Relaxed structures: P42/nmc HfO2(100) on F-43m ZnTe(110)

3 cells of HfO2(100) on 2 of ZnTe(110), with [011] along [001]; the film is strained by −1.4% and −3.6% in the plane and +1.7% along its normal. The learned potential PET-MAD placed the film on the substrate, for up to three pairs of terminations. DFT then relaxed up to 6 Å on each side of the interface, with the rest of the substrate held and the rest of the film rigid, and the same atoms of each slab alone.

The strained slab of P42/nmc HfO2(100) alone (33 Hf and 66 O atoms), relaxed in r2SCAN+rVV10:
99
Lattice="0 6.0853 0 -8.606 0 0 0 0 32" pbc="T T F"
O -6.351 1.377 6.814
O -0.614 3.406 6.814
O -3.482 5.434 6.813
O -2.092 1.315 6.873
O -4.961 3.343 6.873
O -7.829 5.372 6.873
Hf -4.258 1.295 7.128
Hf -7.126 3.323 7.128
Hf -1.389 5.352 7.128
Hf -7.103 0.314 8.483
Hf -1.365 2.342 8.483
Hf -4.234 4.37 8.482
O -4.993 0.254 8.709
O -0.687 0.258 8.723
O -7.862 2.283 8.709
O -3.556 2.287 8.723
O -6.425 4.315 8.723
O -2.125 4.312 8.709
O -1.761 1.783 10.519
O -4.63 3.811 10.519
O -7.498 5.839 10.519
Hf -4.062 1.573 10.65
O -6.075 1.769 10.635
Hf -6.931 3.602 10.65
O -0.338 3.797 10.634
Hf -1.193 5.63 10.65
O -3.206 5.826 10.635
O -4.863 0.441 12.377
O -0.571 0.424 12.377
Hf -6.918 0.578 12.377
O -7.732 2.469 12.377
O -3.439 2.452 12.377
Hf -1.18 2.606 12.377
O -6.308 4.481 12.377
O -1.994 4.498 12.377
Hf -4.049 4.635 12.377
Hf -4.039 1.603 14.189
O -6.093 1.739 14.188
O -1.776 1.753 14.189
Hf -6.908 3.631 14.189
O -4.644 3.781 14.189
O -0.356 3.767 14.188
Hf -1.17 5.66 14.189
O -7.513 5.81 14.189
O -3.224 5.796 14.188
O -4.863 0.441 16.001
O -0.571 0.424 16.001
Hf -6.918 0.578 16.001
O -7.732 2.469 16.001
O -3.439 2.452 16.001
Hf -1.18 2.606 16.001
O -6.308 4.481 16.001
O -1.994 4.498 16.001
Hf -4.049 4.635 16.001
Hf -4.039 1.603 17.813
O -6.093 1.739 17.812
O -1.776 1.753 17.813
Hf -6.908 3.631 17.813
O -4.644 3.781 17.813
O -0.356 3.767 17.812
Hf -1.17 5.66 17.813
O -7.513 5.81 17.813
O -3.224 5.796 17.812
O -4.863 0.441 19.625
O -0.571 0.424 19.625
Hf -6.918 0.578 19.625
O -7.732 2.469 19.625
O -3.439 2.452 19.625
Hf -1.18 2.606 19.625
O -6.308 4.481 19.625
O -1.994 4.498 19.625
Hf -4.049 4.635 19.625
Hf -4.063 1.574 21.343
Hf -6.932 3.602 21.343
Hf -1.194 5.631 21.343
O -6.074 1.771 21.363
O -0.337 3.8 21.363
O -3.205 5.828 21.363
O -1.759 1.784 21.485
O -4.627 3.812 21.485
O -7.496 5.841 21.485
O -5 0.244 23.303
O -0.693 0.249 23.276
O -7.869 2.272 23.303
O -3.562 2.277 23.276
O -6.431 4.306 23.276
O -2.131 4.301 23.303
Hf -7.107 0.306 23.524
Hf -1.37 2.335 23.524
Hf -4.239 4.363 23.524
Hf -4.261 1.291 24.879
Hf -7.13 3.319 24.879
Hf -1.392 5.348 24.879
O -2.094 1.31 25.132
O -4.963 3.338 25.132
O -7.831 5.367 25.132
O -6.351 1.374 25.204
O -0.614 3.402 25.204
O -3.482 5.431 25.204
